Relaxed point defects in ZnHf4N3 (P63/mmc)

Each is one defect in a periodic cell, named by the atoms that it adds and removes. Nearby atoms may have rearranged, and its site needn't be the most stable one. Unless it was free, the lattice is the bulk crystal's, which may come from another functional.

Cu in place of one Zn atom (CuHf56N42Zn13), relaxed in r2SCAN:
112
Lattice="-8.0186 -2.7777 0 6.4149 -5.5555 0 0 0 24.2876" pbc="T T T"
N -1.6 -8.331 0.006
N -3.205 -5.556 0.006
N 0.001 -5.553 0.006
N 3.21 -5.554 0.005
N -4.81 -2.777 0.005
N -1.601 -2.777 0.005
N 1.606 -2.776 0.007
Hf -1.601 -6.48 1.364
Hf 1.604 -6.478 1.351
Hf -6.414 -3.704 1.357
Hf -3.206 -3.705 1.351
Hf 0.004 -3.703 1.357
Hf 3.209 -3.7 1.357
Hf -1.599 -0.924 1.351
N -0.002 -7.405 2.606
N -4.801 -4.635 2.603
N -1.601 -4.632 2.606
N 1.596 -4.632 2.603
N 4.817 -4.626 2.606
N -3.205 -1.851 2.587
N 0.004 -1.84 2.603
Hf -1.602 -8.319 3.903
Hf -3.194 -5.56 3.902
Hf -0.008 -5.561 3.903
Hf 3.205 -5.557 3.853
Hf -4.804 -2.779 3.853
Hf -1.602 -2.771 3.853
Hf 1.606 -2.777 3.874
Cu -1.603 -6.479 6.073
Zn 1.667 -6.529 6.073
Zn 3.183 -3.79 6.073
Zn -6.322 -3.684 6.073
Zn -3.193 -3.626 6.073
Zn -0.059 -3.634 6.073
Zn -1.675 -0.954 6.073
Hf -1.602 -8.32 8.242
Hf -3.194 -5.56 8.243
Hf -0.008 -5.561 8.243
Hf 3.205 -5.557 8.293
Hf -4.804 -2.779 8.293
Hf -1.602 -2.771 8.293
Hf 1.606 -2.777 8.272
N -0.002 -7.405 9.539
N -4.801 -4.635 9.542
N -1.601 -4.633 9.539
N 1.596 -4.632 9.542
N 4.817 -4.626 9.539
N 0.004 -1.84 9.542
N -3.205 -1.851 9.559
Hf -1.601 -6.48 10.781
Hf 1.604 -6.478 10.794
Hf -6.414 -3.704 10.789
Hf -3.206 -3.705 10.794
Hf 0.004 -3.703 10.789
Hf 3.209 -3.7 10.789
Hf -1.599 -0.924 10.794
N -1.6 -8.331 12.139
N -3.205 -5.556 12.139
N 0.001 -5.554 12.139
N 3.21 -5.554 12.14
N -4.81 -2.777 12.14
N -1.601 -2.777 12.14
N 1.606 -2.777 12.138
Hf 0.002 -7.406 13.491
Hf -4.809 -4.628 13.491
Hf -1.601 -4.629 13.491
Hf 1.606 -4.628 13.491
Hf 4.814 -4.628 13.491
Hf -3.205 -1.851 13.493
Hf 0.002 -1.85 13.491
N -1.601 -6.48 14.737
N 1.605 -6.48 14.738
N -6.413 -3.702 14.738
N -3.205 -3.704 14.738
N 0.002 -3.703 14.738
N 3.21 -3.703 14.738
N -1.601 -0.924 14.738
Hf -3.205 -5.555 16.009
Hf 0.002 -5.554 16.009
Hf 3.21 -5.554 16.008
Hf -8.016 -2.776 16.009
Hf -4.809 -2.776 16.008
Hf -1.602 -2.777 16.008
Hf 1.606 -2.776 16.007
Zn 0.006 -7.406 18.217
Zn -4.814 -4.628 18.217
Zn -1.603 -4.625 18.217
Zn 1.608 -4.624 18.217
Zn 4.811 -4.631 18.217
Zn -3.205 -1.85 18.217
Zn 0.005 -1.855 18.217
Hf -3.205 -5.555 20.424
Hf 0.002 -5.554 20.424
Hf 3.21 -5.554 20.426
Hf -8.016 -2.776 20.424
Hf -4.809 -2.776 20.426
Hf -1.602 -2.777 20.426
Hf 1.606 -2.776 20.427
N -1.601 -6.48 21.696
N 1.605 -6.48 21.695
N -6.413 -3.702 21.695
N -3.205 -3.704 21.695
N 0.002 -3.703 21.695
N 3.21 -3.703 21.696
N -1.601 -0.924 21.695
Hf 0.002 -7.406 22.942
Hf -4.809 -4.628 22.942
Hf -1.601 -4.629 22.942
Hf 1.606 -4.628 22.942
Hf 4.814 -4.628 22.942
Hf -3.205 -1.851 22.94
Hf 0.002 -1.85 22.942

Cu in place of one Hf atom (CuHf55N42Zn14), relaxed in r2SCAN:
112
Lattice="-8.0186 -2.7777 0 6.4149 -5.5555 0 0 0 24.2876" pbc="T T T"
Hf 1.672 -6.457 1.304
Hf -0.013 -3.775 1.304
Hf -3.207 -3.704 1.341
Hf 3.152 -3.657 1.304
Hf -1.596 -6.522 1.366
Hf -6.453 -3.69 1.366
Hf -1.572 -0.899 1.366
N 0.064 -7.383 2.508
N 4.759 -4.586 2.508
N -0.011 -1.919 2.508
N -1.61 -4.658 2.597
N -4.832 -4.61 2.597
N 1.604 -4.63 2.59
N -3.18 -1.843 2.597
Hf -3.214 -5.594 3.834
Hf 0.001 -5.606 3.829
Hf 3.251 -5.529 3.829
Hf -4.841 -2.753 3.834
Hf -1.567 -2.764 3.834
Hf 1.559 -2.753 3.829
Cu 0 0 4.885
Zn 1.587 -6.435 6.068
Zn -1.605 -6.119 6.088
Zn -6.1 -3.883 6.088
Zn -3.207 -3.704 6.06
Zn 0.049 -3.713 6.068
Zn 3.175 -3.742 6.068
Zn -1.917 -1.109 6.088
Hf 0 0 8.17
Hf -3.225 -5.55 8.289
Hf 0.008 -5.556 8.303
Hf 3.204 -5.548 8.303
Hf -4.798 -2.765 8.289
Hf -1.599 -2.795 8.289
Hf 1.599 -2.784 8.303
N -0.021 -7.423 9.539
N 4.835 -4.64 9.539
N -0.003 -1.826 9.539
N -4.817 -4.621 9.563
N -1.608 -4.639 9.563
N 1.604 -4.63 9.571
N -3.197 -1.851 9.563
Hf -1.605 -6.486 10.79
Hf 1.604 -6.48 10.803
Hf -6.418 -3.701 10.79
Hf -3.207 -3.704 10.808
Hf 0.001 -3.704 10.803
Hf 3.206 -3.704 10.803
Hf -1.599 -0.924 10.79
N -3.206 -5.557 12.143
N -0.002 -5.555 12.143
N 3.208 -5.557 12.143
N -4.813 -2.778 12.143
N -1.603 -2.776 12.143
N 1.605 -2.776 12.143
N 0 0 12.139
Hf -0.001 -7.409 13.492
Hf -4.811 -4.63 13.497
Hf -1.604 -4.629 13.497
Hf 1.604 -4.63 13.496
Hf 4.813 -4.629 13.492
Hf -3.208 -1.852 13.497
Hf -0.001 -1.851 13.492
N -1.604 -6.483 14.739
N 1.602 -6.482 14.74
N -6.416 -3.703 14.739
N -3.207 -3.704 14.741
N 0 -3.702 14.74
N 3.209 -3.704 14.74
N -1.603 -0.925 14.739
Hf -3.207 -5.554 16.007
Hf 0 -5.556 16.004
Hf 3.208 -5.555 16.004
Hf -4.81 -2.778 16.007
Hf -1.605 -2.778 16.007
Hf 1.603 -2.777 16.004
Hf 0 0 16.011
Zn 0.005 -7.402 18.206
Zn -4.818 -4.639 18.208
Zn -1.592 -4.631 18.208
Zn 1.604 -4.63 18.203
Zn 4.805 -4.628 18.206
Zn 0.002 -1.859 18.206
Zn -3.212 -1.841 18.208
Hf -3.205 -5.555 20.407
Hf 0.004 -5.556 20.404
Hf 3.206 -5.552 20.404
Hf -4.812 -2.78 20.407
Hf -1.606 -2.776 20.407
Hf 1.601 -2.78 20.404
Hf 0 0 20.4
N -1.603 -6.486 21.682
N 1.605 -6.486 21.675
N -6.419 -3.703 21.682
N -3.207 -3.704 21.677
N -0.004 -3.702 21.675
N 3.211 -3.701 21.675
N -1.601 -0.923 21.682
Hf 0 -7.404 22.937
Hf -4.81 -4.621 22.918
Hf -1.611 -4.633 22.918
Hf 1.604 -4.63 22.918
Hf 4.808 -4.632 22.937
Hf -3.201 -1.857 22.918
Hf 0.003 -1.853 22.937
N -3.211 -5.554 24.274
N -0.003 -5.579 24.255
N 3.229 -5.546 24.255
N -4.809 -2.776 24.274
N -1.603 -2.781 24.274
N 1.585 -2.764 24.255
N 0 0 24.274

Cu in place of one N atom (CuHf56N41Zn14), relaxed in r2SCAN:
112
Lattice="-8.0186 -2.7777 0 6.4149 -5.5555 0 0 0 24.2876" pbc="T T T"
N -1.601 -8.329 0.004
N -3.205 -5.56 0.004
N -0.005 -5.555 0.004
N 3.212 -5.553 0.01
N -4.816 -2.775 0.01
N -1.604 -2.783 0.01
N 1.604 -2.778 0.014
Hf -1.604 -6.481 1.355
Hf 1.602 -6.483 1.357
Hf -6.415 -3.703 1.36
Hf -3.206 -3.704 1.357
Hf -0.001 -3.704 1.36
Hf 3.208 -3.704 1.36
Hf -1.604 -0.924 1.357
N 0 -7.406 2.604
N -4.811 -4.629 2.603
N -1.605 -4.631 2.604
N 1.604 -4.63 2.603
N 4.812 -4.63 2.604
N -3.207 -1.852 2.602
N -0.001 -1.852 2.603
Hf -3.208 -5.556 3.87
Hf 0 -5.554 3.87
Hf 3.208 -5.556 3.865
Hf -4.811 -2.777 3.865
Hf -1.604 -2.778 3.865
Hf 1.604 -2.778 3.865
Hf 0.001 0 3.87
Zn -1.604 -6.481 6.059
Zn 1.611 -6.487 6.06
Zn -6.404 -3.709 6.06
Zn -3.206 -3.695 6.06
Zn -0.001 -3.692 6.06
Zn 3.198 -3.711 6.06
Zn -1.612 -0.929 6.06
Hf -1.603 -8.332 8.248
Hf -3.206 -5.557 8.248
Hf -0.002 -5.556 8.248
Hf 3.206 -5.554 8.251
Hf -4.812 -2.78 8.251
Hf -1.601 -2.777 8.251
Hf 1.604 -2.778 8.254
N -0.001 -7.404 9.518
N -4.814 -4.627 9.516
N -1.606 -4.632 9.518
N 1.608 -4.628 9.516
N 4.814 -4.63 9.518
N -3.207 -1.852 9.521
N -0.001 -1.856 9.516
Hf -1.604 -6.481 10.79
Hf 1.599 -6.477 10.769
Hf -6.423 -3.702 10.765
Hf -3.209 -3.71 10.769
Hf 0.002 -3.711 10.765
Hf 3.213 -3.698 10.765
Hf -1.597 -0.924 10.769
N -3.217 -5.552 12.109
N 3.193 -5.562 12.104
N 0.008 -5.548 12.109
N -4.798 -2.787 12.104
N -1.602 -2.762 12.104
N 1.604 -2.778 12.11
N 0.002 -0.01 12.109
Hf 0.038 -7.427 13.418
Hf 4.775 -4.653 13.418
Hf -1.606 -4.587 13.418
Hf -4.802 -4.637 13.47
Hf 1.593 -4.634 13.47
Hf -3.207 -1.852 13.465
Hf 0.001 -1.84 13.47
N 1.633 -6.454 14.725
N -6.428 -3.708 14.703
N -3.246 -3.692 14.725
N 0.01 -3.712 14.703
N 3.21 -3.69 14.703
N -1.594 -0.965 14.725
Cu -1.604 -6.481 15.076
Hf 3.283 -5.527 15.948
Hf -1.617 -2.858 15.948
Hf 1.604 -2.778 15.938
Hf -4.874 -2.726 15.948
Hf -3.439 -5.428 16.225
Hf 0.226 -5.419 16.225
Hf 0.005 -0.264 16.225
Zn -5.304 -4.359 18.234
Zn 2.085 -4.338 18.234
Zn 0.012 -2.414 18.234
Zn -3.207 -1.852 18.183
Zn 0.155 -7.382 18.265
Zn 4.756 -4.777 18.265
Zn -1.703 -4.508 18.265
Hf -3.244 -5.57 20.361
Hf 0.006 -5.516 20.361
Hf -7.988 -2.802 20.361
Hf 3.2 -5.578 20.48
Hf -4.788 -2.773 20.48
Hf -1.619 -2.76 20.48
Hf 1.604 -2.778 20.507
N -1.604 -6.481 21.654
N 1.576 -6.472 21.712
N -6.413 -3.693 21.732
N -3.202 -3.732 21.712
N -0.011 -3.707 21.732
N 3.216 -3.711 21.732
N -1.582 -0.907 21.712
Hf -0.004 -7.4 22.94
Hf -1.608 -4.637 22.94
Hf 4.819 -4.63 22.94
Hf -4.802 -4.628 22.966
Hf 1.601 -4.638 22.966
Hf -3.207 -1.852 22.962
Hf -0.006 -1.845 22.966

One Zn vacancy (Hf56N42Zn13), relaxed in r2SCAN:
111
Lattice="-8.0186 -2.7777 0 6.4149 -5.5555 0 0 0 24.2876" pbc="T T T"
N -1.601 -8.33 0.014
N -3.206 -5.559 0.014
N -0.004 -5.555 0.014
N 3.206 -5.557 0.008
N -4.809 -2.779 0.008
N -1.604 -2.776 0.008
N 1.604 -2.778 0.009
Hf -1.604 -6.481 1.376
Hf 1.598 -6.483 1.354
Hf -6.414 -3.704 1.357
Hf -3.203 -3.708 1.354
Hf 0 -3.703 1.357
Hf 3.207 -3.704 1.357
Hf -1.602 -0.92 1.354
N -0.005 -7.399 2.609
N 1.58 -4.651 2.601
N -4.781 -4.639 2.601
N -1.609 -4.639 2.609
N 4.821 -4.629 2.609
N -3.207 -1.852 2.583
N -0.007 -1.821 2.601
Hf 1.604 -2.778 3.841
Hf -3.216 -5.558 3.93
Hf 3.213 -5.556 3.856
Hf 0.002 -5.547 3.93
Hf -4.814 -2.773 3.856
Hf -1.606 -2.782 3.856
Hf 0.006 -0.006 3.93
Zn 1.723 -6.563 6.072
Zn -6.21 -3.817 6.072
Zn 3.006 -3.825 6.072
Zn -3.197 -3.559 6.072
Zn -0.004 -3.469 6.072
Zn -1.734 -0.989 6.072
Hf -3.216 -5.558 8.214
Hf 0.002 -5.547 8.214
Hf 0.006 -0.006 8.214
Hf 3.213 -5.556 8.287
Hf -4.814 -2.773 8.287
Hf -1.606 -2.782 8.287
Hf 1.604 -2.778 8.303
N -0.005 -7.399 9.535
N 1.58 -4.651 9.543
N -4.781 -4.639 9.543
N -1.609 -4.639 9.535
N 4.821 -4.629 9.535
N -0.007 -1.821 9.543
N -3.207 -1.852 9.561
Hf -1.604 -6.481 10.768
Hf 1.598 -6.483 10.789
Hf -6.414 -3.704 10.787
Hf -3.203 -3.708 10.789
Hf 0 -3.703 10.787
Hf 3.207 -3.704 10.787
Hf -1.602 -0.92 10.789
N -1.601 -8.33 12.13
N -3.206 -5.559 12.13
N -0.004 -5.555 12.13
N 3.206 -5.557 12.136
N -4.809 -2.779 12.136
N -1.604 -2.776 12.136
N 1.604 -2.778 12.135
Hf -0.001 -7.407 13.488
Hf -4.811 -4.63 13.487
Hf -1.603 -4.63 13.488
Hf 1.603 -4.629 13.487
Hf 4.811 -4.629 13.488
Hf -3.207 -1.852 13.494
Hf 0.001 -1.851 13.487
N -1.604 -6.481 14.735
N 1.602 -6.481 14.735
N -6.414 -3.703 14.736
N -3.207 -3.705 14.735
N -0.001 -3.703 14.736
N 3.208 -3.705 14.736
N -1.602 -0.925 14.735
Hf -3.207 -5.555 16.006
Hf 0 -5.556 16.006
Hf 3.207 -5.556 16.005
Hf -4.811 -2.778 16.005
Hf -1.604 -2.778 16.005
Hf 1.604 -2.778 16.002
Hf 0 0 16.006
Zn 0.001 -7.41 18.216
Zn -4.817 -4.632 18.216
Zn -1.602 -4.627 18.216
Zn 1.604 -4.623 18.216
Zn 4.808 -4.629 18.216
Zn -3.207 -1.852 18.216
Zn 0.005 -1.856 18.216
Hf -3.207 -5.555 20.425
Hf 0 -5.556 20.425
Hf 3.207 -5.556 20.426
Hf -4.811 -2.778 20.426
Hf -1.604 -2.778 20.426
Hf 1.604 -2.778 20.429
Hf 0 0 20.425
N -1.604 -6.481 21.697
N 1.602 -6.481 21.696
N -6.414 -3.703 21.696
N -3.207 -3.705 21.696
N -0.001 -3.703 21.696
N 3.208 -3.705 21.696
N -1.602 -0.925 21.696
Hf -0.001 -7.407 22.944
Hf -4.811 -4.63 22.945
Hf -1.603 -4.63 22.944
Hf 1.603 -4.629 22.945
Hf 4.811 -4.629 22.944
Hf -3.207 -1.852 22.937
Hf 0.001 -1.851 22.945

One N vacancy (Hf56N41Zn14), relaxed in r2SCAN:
111
Lattice="-8.0186 -2.7777 0 6.4149 -5.5555 0 0 0 24.2876" pbc="T T T"
N 3.184 -5.558 0
N -3.221 -5.537 0
N 0.01 -5.534 0
N -4.788 -2.775 0
N -1.613 -2.799 0
N 1.617 -2.797 0
Hf -1.603 -6.463 1.341
Hf 1.597 -6.483 1.336
Hf -6.399 -3.714 1.341
Hf -3.207 -3.704 1.331
Hf 0.002 -3.696 1.336
Hf 3.213 -3.709 1.336
Hf -1.62 -0.934 1.341
N 0.019 -7.397 2.605
N -4.808 -4.63 2.598
N -1.604 -4.627 2.598
N 1.604 -4.63 2.593
N 4.793 -4.618 2.605
N -3.21 -1.854 2.598
N -0.001 -1.873 2.605
Hf 0 0 3.818
Hf -3.2 -5.565 3.866
Hf -0.006 -5.561 3.861
Hf 3.215 -5.558 3.861
Hf -4.823 -2.78 3.866
Hf -1.599 -2.766 3.866
Hf 1.602 -2.77 3.861
Zn -1.592 -6.513 6.065
Zn 1.602 -6.467 6.069
Zn -6.448 -3.698 6.065
Zn -3.207 -3.704 6.066
Zn 0.013 -3.71 6.069
Zn 3.195 -3.712 6.069
Zn -1.582 -0.9 6.065
Hf -3.205 -5.558 8.271
Hf -0.002 -5.555 8.276
Hf 3.208 -5.557 8.276
Hf -4.814 -2.778 8.271
Hf -1.603 -2.775 8.271
Hf 1.605 -2.776 8.276
Hf 0 0 8.291
N 0.003 -7.407 9.548
N -4.809 -4.63 9.545
N -1.605 -4.627 9.545
N 1.604 -4.63 9.546
N 4.809 -4.627 9.548
N -3.209 -1.854 9.545
N -0.001 -1.855 9.548
Hf -1.603 -6.481 10.794
Hf 1.604 -6.482 10.793
Hf -6.415 -3.705 10.794
Hf -3.207 -3.704 10.79
Hf 0 -3.703 10.793
Hf 3.208 -3.703 10.793
Hf -1.605 -0.926 10.794
N -3.208 -5.554 12.143
N 0.001 -5.554 12.144
N 3.206 -5.555 12.144
N -4.809 -2.778 12.143
N -1.605 -2.779 12.143
N 1.604 -2.78 12.144
N 0 0 12.144
Hf 0.001 -7.408 13.493
Hf -4.812 -4.63 13.495
Hf -1.603 -4.63 13.495
Hf 1.604 -4.63 13.497
Hf 4.811 -4.629 13.493
Hf -3.207 -1.851 13.495
Hf -0.001 -1.852 13.493
N -1.603 -6.478 14.74
N 1.605 -6.479 14.743
N -6.413 -3.706 14.74
N -3.207 -3.704 14.742
N 0.001 -3.706 14.743
N 3.205 -3.703 14.743
N -1.607 -0.927 14.74
Hf -3.209 -5.557 16.011
Hf -0.001 -5.558 16.016
Hf 3.21 -5.555 16.016
Hf -4.812 -2.776 16.011
Hf -1.602 -2.778 16.011
Hf 1.602 -2.775 16.016
Hf 0 0 15.997
Zn -0.021 -7.433 18.223
Zn -4.799 -4.621 18.219
Zn -1.617 -4.623 18.219
Zn 1.604 -4.63 18.222
Zn 4.844 -4.635 18.223
Zn -3.206 -1.867 18.219
Zn -0.012 -1.821 18.223
Hf -3.206 -5.563 20.427
Hf -0.004 -5.567 20.422
Hf 3.22 -5.554 20.422
Hf -4.819 -2.775 20.427
Hf -1.598 -2.772 20.427
Hf 1.596 -2.768 20.422
Hf 0 0 20.469
N -1.603 -6.46 21.683
N 1.606 -6.479 21.689
N -6.397 -3.715 21.683
N -3.207 -3.704 21.695
N 0.001 -3.707 21.689
N 3.204 -3.703 21.689
N -1.622 -0.936 21.683
Hf 0.017 -7.399 22.947
Hf 4.796 -4.619 22.947
Hf -0.001 -1.87 22.947
Hf -4.816 -4.624 22.951
Hf -1.606 -4.637 22.951
Hf 1.604 -4.63 22.957
Hf -3.2 -1.85 22.951
